Relaxed structures: ZnTe/Zn0.25Cd0.75Se on Zn0.25Cd0.75Se(001)

Each layer is strained to the substrate's lattice, and an alloy is one quasirandom cell.

A superlattice of the two layers (Cd17Se24Te24Zn31), relaxed in r2SCAN:
96
Lattice="8.4825 0 0 0 8.4825 0 0 0 36.5357" pbc="T T T"
Zn 0.041 4.25 0.735
Zn 4.194 4.251 0.693
Zn 4.193 8.478 0.728
Zn 0.041 8.478 0.755
Te 6.352 -0.001 2.232
Te 6.348 4.245 2.212
Te 2.129 4.246 2.311
Te 2.125 8.48 2.332
Zn 6.357 2.126 3.788
Zn 6.357 6.359 3.791
Zn 2.123 2.126 3.853
Zn 2.123 6.359 3.859
Te 4.257 2.123 5.374
Te 8.464 2.123 5.368
Te 4.258 6.361 5.378
Te 8.464 6.36 5.371
Zn 4.25 0.001 6.926
Zn 8.474 0.001 6.925
Zn 4.25 4.241 6.927
Zn 8.474 4.241 6.925
Te 2.122 0 8.47
Te 6.361 0 8.484
Te 2.122 4.241 8.467
Te 6.362 4.241 8.481
Zn 2.126 2.123 10.026
Zn 6.36 2.123 10.032
Zn 2.126 6.359 10.026
Zn 6.36 6.359 10.031
Te 0.001 2.124 11.569
Te 4.244 2.129 11.585
Te 0.001 6.358 11.569
Te 4.244 6.353 11.586
Zn 4.251 0 13.124
Zn 8.479 0 13.112
Zn 8.479 4.241 13.124
Zn 4.251 4.24 13.159
Te 2.117 0.001 14.643
Te 6.373 0 14.675
Te 2.103 4.24 14.682
Te 6.388 4.241 14.712
Zn 2.098 2.103 16.211
Zn 2.098 6.379 16.207
Zn 6.399 2.103 16.255
Zn 6.398 6.379 16.256
Te 4.228 2.119 17.719
Te 4.226 6.363 17.712
Te 0.03 2.023 17.824
Te 0.031 6.457 17.817
Cd 0.06 4.244 19.504
Cd 4.167 4.244 19.516
Zn 0.061 8.477 19.511
Cd 4.182 8.478 19.523
Se 6.478 8.469 20.863
Se 6.355 4.26 20.972
Se 2.009 8.477 21.067
Se 2.111 4.248 21.176
Zn 2.093 2.1 22.447
Cd 6.371 2.094 22.448
Zn 2.095 6.384 22.471
Cd 6.374 6.396 22.502
Se 4.12 2.106 23.846
Se 0.107 2.12 23.881
Se 0.124 6.363 23.934
Se 4.108 6.372 23.899
Cd 0.063 0.024 25.475
Cd 4.174 0.021 25.466
Cd 0.057 4.218 25.482
Cd 4.168 4.215 25.466
Se 6.36 0.002 26.95
Se 6.359 4.241 26.976
Se 2.12 0.113 27.117
Se 2.107 4.117 27.144
Cd 2.102 6.37 28.541
Cd 6.4 6.379 28.548
Zn 2.103 2.096 28.566
Cd 6.395 2.105 28.556
Se 4.127 2.118 29.951
Se 0.128 2.008 30.052
Se 4.241 6.359 30.061
Se 0.022 6.474 30.16
Cd 0.074 4.21 31.546
Zn 0.077 0.028 31.558
Cd 4.17 0.03 31.575
Cd 4.152 4.205 31.569
Se 6.48 0.033 32.883
Se 6.36 4.223 32.995
Se 2.009 0.011 33.132
Se 2.107 4.236 33.244
Zn 2.091 2.097 34.525
Cd 6.378 2.092 34.525
Zn 2.092 6.391 34.507
Cd 6.379 6.403 34.467
Se 4.125 2.101 35.933
Se 4.135 6.387 35.907
Se 0.106 2.115 35.986
Se 0.097 6.373 35.959
